Relaxed structures from a DFT study of interstitial Ni at the As core of the 30° Shockley partial in GaAs (F-43m)

They can include metastable forms and reference structures, such as a clean host or a free molecule. Learned potentials proposed many of the starting structures, and made any amorphous part.

The defect in the dipole's cell (As288Ga288Ni), relaxed in r2SCAN:
577
Lattice="21.4436 -19.6645 0.9696 20.3312 19.6645 -0.8532 0 0 16.0337" pbc="T T T"
As 12.496 9.413 -0.362
Ga 28.715 10.211 -0.285
As 17.195 6.134 -0.185
As 24.15 6.12 -0.152
Ga 19.516 6.942 -0.152
Ga 26.456 6.931 -0.205
As 19.491 9.397 -0.163
As 26.42 9.382 -0.208
Ga 14.832 10.219 -0.234
Ga 21.807 10.21 -0.157
As 14.857 12.679 -0.205
Ga 17.255 3.68 -0.122
Ga 24.218 3.668 -0.099
As 21.81 12.666 -0.12
Ga 17.189 13.49 -0.131
Ga 24.12 13.486 -0.147
As 24.162 15.942 -0.072
Ga 15.152 0.404 0.049
Ga 22.028 0.4 0.043
As 17.253 15.945 -0.045
Ga 19.583 16.779 -0.017
As 12.871 -0.438 0.115
Ga 26.863 -2.856 0.236
Ga 13.005 -2.905 0.276
As 31.645 -3.583 0.394
Ga 10.693 -6.368 0.47
Ga 31.625 -6.064 0.494
As 10.79 -3.931 0.47
Ni 10.1 -1.804 0.529
As 8.356 -7.016 0.601
Ga 6.137 -2.889 0.728
Ga 34.001 -2.806 0.861
As 6.216 -0.419 0.881
Ga 3.954 0.43 0.966
As 41.221 -0.422 1.102
Ga 38.933 0.413 1.162
As 4.224 2.883 1.206
As 34.163 -0.365 1.28
Ga 6.575 3.705 1.271
As 6.636 6.16 1.369
Ga 34.49 3.745 1.505
As 34.529 6.187 1.535
Ga 8.984 6.936 1.551
Ga 11.33 10.259 1.616
As 11.417 2.826 1.676
As 32.191 2.995 1.674
As 13.689 6.135 1.72
Ga 29.91 6.992 1.672
As 29.891 9.433 1.695
Ga 13.739 3.678 1.792
Ga 27.681 3.677 1.85
As 27.623 6.133 1.79
Ga 16.018 6.949 1.804
As 16.002 9.405 1.784
As 22.958 9.385 1.844
Ga 18.328 10.216 1.838
Ga 25.266 10.195 1.808
As 25.252 12.645 1.842
As 18.431 2.859 1.905
As 25.383 2.855 1.909
Ga 20.745 3.67 1.917
As 20.679 6.122 1.861
Ga 22.991 6.933 1.853
As 18.342 12.672 1.875
Ga 20.661 13.49 1.894
As 23.222 -0.419 2.045
As 30.044 -0.408 1.953
Ga 25.522 0.403 2.007
As 20.715 15.946 1.978
Ga 23.031 16.781 1.959
As 16.269 -0.413 2.096
Ga 11.735 0.419 2.119
Ga 18.57 0.41 2.057
As 18.731 -16.787 2.209
Ga 21.042 -15.956 2.177
As 21.048 -3.684 2.187
Ga 16.419 -2.862 2.214
Ga 23.359 -2.869 2.19
As 21.108 -13.501 2.251
Ga 16.5 -12.67 2.311
Ga 23.427 -12.681 2.262
As 16.505 -10.219 2.333
As 23.451 -10.225 2.288
Ga 18.814 -9.404 2.289
Ga 25.776 -9.409 2.332
As 18.792 -6.952 2.271
As 25.769 -6.954 2.305
Ga 14.161 -6.15 2.343
Ga 21.104 -6.136 2.255
As 14.126 -3.696 2.302
As 28.054 -3.677 2.283
Ga 30.375 -2.82 2.32
As 9.546 -0.566 2.325
Ga 28.095 -6.132 2.376
Ga 32.171 0.654 2.376
As 30.451 -10.253 2.481
Ga 11.877 -9.446 2.462
As 11.865 -6.997 2.495
As 32.795 -6.93 2.534
Ga 7.219 -6.213 2.639
Ga 9.502 -3.008 2.586
As 7.215 -3.774 2.708
Ga 35.137 -6.147 2.757
As 35.192 -3.691 2.843
Ga 37.547 -2.889 2.938
Ga 7.413 0.459 2.875
As 2.843 -0.418 2.971
Ga 0.555 0.422 3.031
As 37.79 -0.436 3.148
Ga 35.507 0.365 3.245
As 7.766 2.869 3.283
As 35.618 2.854 3.459
Ga 10.156 3.594 3.606
As 10.159 6.079 3.593
Ga 33.38 6.986 3.558
As 12.494 9.409 3.648
Ga 31.085 3.846 3.689
As 31.051 6.26 3.679
Ga 12.49 6.934 3.697
Ga 28.736 10.213 3.724
As 14.93 2.852 3.839
As 28.843 2.861 3.841
As 17.191 6.127 3.824
Ga 26.465 6.943 3.801
As 19.489 9.393 3.844
As 26.431 9.394 3.8
Ga 14.827 10.222 3.776
As 14.848 12.685 3.806
As 21.918 2.854 3.931
Ga 17.253 3.674 3.891
Ga 24.221 3.669 3.907
As 24.159 6.123 3.854
Ga 19.513 6.939 3.858
Ga 21.806 10.209 3.853
As 21.811 12.665 3.888
Ga 17.18 13.49 3.882
Ga 24.122 13.485 3.865
As 24.159 15.944 3.944
Ga 22.062 0.403 4.037
Ga 28.915 0.38 3.978
As 17.236 15.946 3.975
Ga 19.564 16.778 3.996
As 19.766 -0.416 4.054
As 26.63 -0.421 4.055
Ga 15.095 0.408 4.095
As 22.184 -16.781 4.174
Ga 17.578 -15.964 4.231
Ga 24.513 -15.95 4.185
As 17.585 -3.689 4.213
As 24.534 -3.69 4.217
Ga 19.886 -2.866 4.182
As 12.787 -0.432 4.201
As 17.641 -13.505 4.297
As 24.585 -13.495 4.269
Ga 19.951 -12.682 4.263
Ga 26.915 -12.676 4.334
As 19.968 -10.226 4.29
Ga 15.351 -9.412 4.347
Ga 22.284 -9.409 4.289
As 15.329 -6.963 4.333
As 22.269 -6.955 4.268
Ga 17.634 -6.141 4.275
Ga 24.589 -6.142 4.293
Ga 12.962 -2.879 4.301
Ga 26.852 -2.865 4.251
As 13.052 -10.242 4.434
As 26.95 -10.216 4.352
As 29.3 -6.93 4.407
As 31.661 -3.581 4.399
Ga 29.286 -9.402 4.458
Ga 10.685 -6.188 4.511
Ga 31.63 -6.063 4.499
As 8.387 -7.005 4.615
As 10.685 -3.73 4.555
Ga 6.137 -2.902 4.749
Ga 34.04 -2.844 4.854
As 6.333 -0.434 4.887
Ga 32.255 0.649 4.859
Ga 4.036 0.426 4.972
As 41.156 -0.421 5.127
Ga 38.867 0.416 5.201
As 4.234 2.883 5.213
As 34.378 -0.431 5.274
Ga 6.58 3.701 5.28
As 6.639 6.157 5.376
Ga 34.512 3.749 5.482
As 34.538 6.189 5.54
As 32.229 2.974 5.637
Ga 8.984 6.938 5.557
Ga 11.328 10.26 5.623
As 11.381 2.783 5.703
As 13.676 6.113 5.73
Ga 29.904 6.999 5.711
As 29.893 9.435 5.718
Ga 13.722 3.648 5.806
Ga 27.672 3.681 5.828
As 27.618 6.136 5.799
Ga 16.008 6.936 5.811
As 15.997 9.395 5.79
Ga 18.324 10.207 5.845
Ga 25.27 10.196 5.816
As 30.243 -0.35 5.948
As 18.443 2.859 5.911
As 25.377 2.855 5.918
Ga 20.753 3.673 5.925
As 20.684 6.124 5.867
Ga 22.996 6.935 5.858
As 22.961 9.387 5.851
As 25.257 12.646 5.853
As 18.34 12.663 5.88
Ga 20.658 13.486 5.9
Ga 18.614 0.411 6.042
Ga 25.486 0.402 6.044
As 20.707 15.942 5.981
Ga 23.018 16.782 5.964
As 16.331 -0.422 6.065
As 23.197 -0.422 6.069
As 18.715 -16.785 6.222
Ga 21.031 -15.953 6.189
As 21.047 -3.686 6.2
Ga 16.426 -2.873 6.209
Ga 23.357 -2.871 6.201
Ga 11.631 0.378 6.249
As 21.102 -13.498 6.261
Ga 16.506 -12.667 6.316
Ga 23.422 -12.674 6.272
As 16.507 -10.218 6.343
As 23.451 -10.218 6.297
Ga 18.815 -9.404 6.299
Ga 25.777 -9.401 6.344
As 18.792 -6.953 6.283
As 25.777 -6.944 6.314
Ga 14.171 -6.166 6.345
Ga 21.103 -6.138 6.266
As 14.135 -3.714 6.284
As 28.077 -3.656 6.287
Ga 30.403 -2.782 6.318
Ga 11.885 -9.466 6.448
Ga 28.106 -6.117 6.383
As 30.45 -10.252 6.489
As 11.883 -7.031 6.452
As 32.79 -6.929 6.545
Ga 7.227 -6.215 6.64
Ga 9.526 -3.018 6.634
As 7.225 -3.774 6.725
Ga 35.13 -6.145 6.776
As 35.175 -3.687 6.878
As 2.839 -0.416 6.94
Ga 37.525 -2.876 6.958
Ga 0.559 0.426 7.006
Ga 7.341 0.438 6.973
As 9.515 -0.618 7.248
As 37.704 -0.417 7.2
Ga 35.41 0.444 7.333
As 7.753 2.859 7.294
As 35.599 2.902 7.48
Ga 10.147 3.606 7.622
As 10.154 6.086 7.601
Ga 33.378 6.978 7.567
Ga 31.087 3.723 7.675
As 31.072 6.175 7.678
Ga 12.488 6.936 7.704
As 12.494 9.409 7.654
Ga 28.725 10.221 7.732
As 14.951 2.854 7.843
As 28.814 2.883 7.839
As 17.197 6.134 7.83
Ga 26.459 6.935 7.812
As 26.428 9.386 7.809
Ga 14.829 10.216 7.783
As 14.854 12.677 7.811
Ga 29.001 0.44 7.912
As 21.918 2.853 7.942
Ga 17.265 3.683 7.894
Ga 24.222 3.671 7.918
As 24.154 6.123 7.864
Ga 19.518 6.942 7.864
As 19.49 9.395 7.853
Ga 21.806 10.208 7.86
As 21.805 12.662 7.897
Ga 17.184 13.488 7.886
Ga 24.114 13.479 7.87
As 24.137 15.933 7.947
As 26.7 -0.409 8.032
As 17.245 15.943 7.973
Ga 19.571 16.779 8.002
As 12.976 -0.458 8.134
As 19.746 -0.415 8.077
Ga 15.222 0.415 8.059
Ga 22.041 0.401 8.059
As 22.185 -16.779 8.178
Ga 17.577 -15.957 8.247
Ga 24.512 -15.947 8.19
As 17.577 -3.689 8.224
As 24.544 -3.682 8.224
Ga 19.879 -2.866 8.192
As 17.639 -13.499 8.309
As 24.584 -13.493 8.273
Ga 19.949 -12.68 8.275
Ga 26.917 -12.683 8.342
As 19.97 -10.224 8.3
Ga 22.286 -9.406 8.299
As 15.324 -6.966 8.348
As 22.273 -6.951 8.277
Ga 17.629 -6.142 8.287
Ga 24.593 -6.136 8.301
Ga 12.994 -2.918 8.296
Ga 26.864 -2.856 8.252
As 13.04 -10.242 8.446
As 26.95 -10.221 8.36
Ga 15.344 -9.418 8.358
As 29.295 -6.93 8.417
As 31.645 -3.582 8.411
Ga 29.283 -9.403 8.465
Ga 10.733 -6.313 8.486
Ga 31.624 -6.063 8.51
As 10.765 -3.904 8.495
As 8.394 -7.009 8.616
Ga 6.101 -2.899 8.748
Ga 34.001 -2.806 8.878
As 6.135 -0.426 8.898
Ga 3.896 0.448 8.993
As 41.203 -0.422 9.123
Ga 38.92 0.415 9.181
As 4.217 2.89 9.225
As 34.165 -0.364 9.297
Ga 6.582 3.689 9.293
As 6.636 6.148 9.388
Ga 34.491 3.743 9.525
As 34.53 6.184 9.556
Ga 8.98 6.939 9.567
Ga 11.329 10.259 9.631
As 11.43 2.815 9.687
As 32.191 2.994 9.692
As 13.691 6.134 9.733
Ga 29.91 6.99 9.688
As 29.895 9.429 9.71
As 9.586 -0.622 9.784
Ga 13.748 3.678 9.806
As 27.623 6.132 9.807
Ga 16.02 6.948 9.819
As 16.002 9.404 9.8
Ga 25.272 10.202 9.821
As 18.44 2.86 9.921
As 25.384 2.856 9.926
Ga 20.751 3.674 9.933
Ga 27.681 3.676 9.867
As 20.683 6.126 9.877
Ga 22.995 6.937 9.869
As 22.963 9.39 9.859
Ga 18.327 10.214 9.855
As 18.339 12.67 9.892
As 25.264 12.653 9.854
Ga 20.657 13.488 9.911
As 30.044 -0.407 9.971
Ga 25.523 0.403 10.027
As 20.703 15.944 9.995
Ga 23.016 16.777 9.976
As 16.306 -0.415 10.108
As 23.223 -0.418 10.066
Ga 11.775 0.4 10.059
Ga 18.596 0.412 10.075
As 18.725 -16.786 10.227
Ga 21.035 -15.953 10.196
As 21.051 -3.684 10.206
Ga 16.425 -2.868 10.225
Ga 23.362 -2.868 10.208
As 21.104 -13.498 10.27
Ga 16.5 -12.67 10.33
Ga 23.423 -12.678 10.281
As 23.449 -10.222 10.307
Ga 18.814 -9.405 10.308
As 18.794 -6.953 10.291
As 25.768 -6.951 10.323
Ga 21.105 -6.137 10.274
As 14.134 -3.71 10.307
As 28.054 -3.676 10.301
Ga 30.375 -2.819 10.337
As 16.506 -10.22 10.353
Ga 25.773 -9.407 10.351
Ga 14.167 -6.164 10.361
Ga 28.094 -6.131 10.394
Ga 9.562 -3.015 10.419
Ga 32.171 0.654 10.394
As 30.449 -10.251 10.497
Ga 11.884 -9.463 10.475
As 11.879 -7.025 10.496
As 32.794 -6.93 10.551
Ga 7.235 -6.198 10.634
As 7.254 -3.753 10.697
Ga 35.136 -6.147 10.774
Ga 7.488 0.412 10.785
As 35.19 -3.69 10.861
Ga 37.545 -2.889 10.958
As 2.81 -0.422 10.99
Ga 0.532 0.425 11.053
As 37.787 -0.436 11.17
Ga 35.506 0.365 11.266
As 7.801 2.83 11.284
As 35.617 2.854 11.48
Ga 10.176 3.606 11.611
As 10.164 6.087 11.601
Ga 33.381 6.986 11.58
Ga 31.085 3.845 11.707
As 31.051 6.26 11.697
Ga 12.496 6.94 11.71
As 12.497 9.413 11.663
Ga 28.736 10.215 11.733
As 17.195 6.132 11.84
Ga 26.465 6.944 11.816
As 26.432 9.395 11.814
Ga 14.829 10.225 11.792
As 14.849 12.687 11.823
As 14.939 2.862 11.853
As 21.918 2.855 11.949
As 28.843 2.861 11.859
Ga 17.261 3.678 11.905
Ga 24.221 3.67 11.925
As 24.16 6.124 11.871
Ga 19.516 6.942 11.873
As 19.492 9.396 11.86
Ga 21.808 10.211 11.867
As 21.815 12.667 11.902
Ga 17.181 13.491 11.9
Ga 24.126 13.488 11.873
As 24.17 15.946 11.946
Ga 28.915 0.38 11.997
As 17.236 15.946 11.994
Ga 19.565 16.778 12.017
As 12.803 -0.433 12.141
As 19.766 -0.414 12.082
As 26.63 -0.421 12.074
Ga 15.104 0.417 12.075
Ga 22.061 0.404 12.06
As 22.18 -16.779 12.191
Ga 24.509 -15.947 12.204
As 17.587 -3.688 12.229
As 24.534 -3.689 12.236
Ga 19.887 -2.865 12.199
Ga 17.576 -15.963 12.25
As 17.64 -13.504 12.317
As 24.583 -13.492 12.286
Ga 19.95 -12.682 12.283
Ga 26.916 -12.679 12.35
As 19.967 -10.225 12.31
Ga 22.283 -9.408 12.308
As 22.269 -6.954 12.288
Ga 17.635 -6.14 12.295
Ga 24.588 -6.141 12.312
Ga 12.967 -2.883 12.296
Ga 26.852 -2.864 12.27
As 26.951 -10.218 12.367
Ga 15.352 -9.412 12.368
As 15.33 -6.963 12.357
As 29.299 -6.93 12.424
As 31.66 -3.582 12.416
As 13.052 -10.243 12.457
Ga 29.285 -9.402 12.475
Ga 10.687 -6.187 12.479
Ga 31.63 -6.064 12.517
As 10.683 -3.727 12.467
As 8.388 -7.003 12.616
Ga 6.15 -2.89 12.739
As 6.367 -0.424 12.84
Ga 34.04 -2.845 12.872
Ga 4.057 0.423 12.949
Ga 32.255 0.649 12.878
As 41.155 -0.422 13.155
Ga 38.866 0.416 13.225
As 4.244 2.878 13.22
As 34.377 -0.432 13.294
Ga 6.596 3.683 13.28
As 6.646 6.145 13.382
Ga 34.511 3.75 13.503
As 34.537 6.191 13.562
Ga 8.988 6.935 13.571
Ga 11.33 10.26 13.64
As 11.409 2.834 13.699
As 32.228 2.974 13.655
As 13.688 6.134 13.745
Ga 29.904 7.002 13.727
As 29.889 9.44 13.732
Ga 13.74 3.677 13.821
Ga 27.672 3.682 13.845
As 27.618 6.137 13.815
Ga 16.018 6.948 13.828
As 16.003 9.404 13.806
Ga 25.267 10.193 13.83
As 18.438 2.86 13.93
As 25.376 2.856 13.935
Ga 20.749 3.671 13.942
As 20.682 6.124 13.884
Ga 22.994 6.933 13.874
As 22.959 9.385 13.867
Ga 18.33 10.214 13.862
As 25.251 12.643 13.865
As 18.346 12.669 13.897
Ga 20.666 13.49 13.916
As 30.244 -0.351 13.965
As 20.723 15.946 13.996
Ga 23.04 16.784 13.975
As 16.293 -0.413 14.082
As 23.195 -0.421 14.09
Ga 11.653 0.423 14.128
Ga 18.587 0.411 14.061
Ga 25.485 0.403 14.063
As 18.716 -16.786 14.24
Ga 21.031 -15.954 14.207
As 21.044 -3.685 14.22
Ga 16.424 -2.864 14.22
Ga 23.354 -2.87 14.22
As 21.103 -13.498 14.279
Ga 16.505 -12.666 14.336
Ga 23.422 -12.675 14.29
As 23.452 -10.219 14.315
Ga 18.814 -9.403 14.319
As 18.791 -6.951 14.303
As 25.777 -6.944 14.33
Ga 21.102 -6.137 14.285
As 14.133 -3.701 14.289
As 28.077 -3.657 14.305
Ga 30.403 -2.783 14.336
As 16.506 -10.217 14.364
Ga 25.778 -9.402 14.359
Ga 14.167 -6.154 14.363
Ga 28.106 -6.118 14.4
As 30.452 -10.254 14.504
Ga 11.878 -9.45 14.462
As 11.868 -7.003 14.453
Ga 9.487 -3.008 14.482
As 32.791 -6.929 14.562
Ga 7.219 -6.222 14.638
As 7.215 -3.786 14.719
Ga 35.131 -6.145 14.794
As 9.527 -0.575 14.769
As 35.176 -3.687 14.896
As 2.878 -0.415 14.943
Ga 37.527 -2.877 14.977
Ga 0.587 0.423 15.02
Ga 7.366 0.464 14.951
As 37.705 -0.418 15.222
As 7.761 2.875 15.311
Ga 35.41 0.444 15.352
As 35.601 2.901 15.498
Ga 10.156 3.607 15.631
As 10.159 6.088 15.616
Ga 33.374 6.989 15.584
Ga 31.086 3.726 15.692
As 31.071 6.179 15.694
Ga 12.492 6.94 15.721
Ga 29.001 0.44 15.929
As 14.94 2.853 15.861
As 28.814 2.885 15.856
As 26.701 -0.409 16.049
As 21.914 2.852 15.96
As 19.727 -0.414 16.094
As 22.194 -16.781 16.191
Ga 24.523 -15.954 16.203
As 17.566 -3.682 16.241
As 24.544 -3.682 16.241
Ga 19.87 -2.865 16.209
Ga 17.579 -15.958 16.265
As 17.64 -13.5 16.327
As 24.589 -13.498 16.287
Ga 19.951 -12.681 16.293
Ga 26.922 -12.686 16.35
As 19.971 -10.224 16.317
Ga 22.287 -9.406 16.316
As 22.274 -6.952 16.294
Ga 17.624 -6.135 16.304
Ga 24.594 -6.136 16.318
As 26.952 -10.224 16.373
Ga 15.34 -9.411 16.376
As 15.317 -6.958 16.365
As 29.296 -6.933 16.433
As 13.032 -10.225 16.463
Ga 29.286 -9.406 16.482
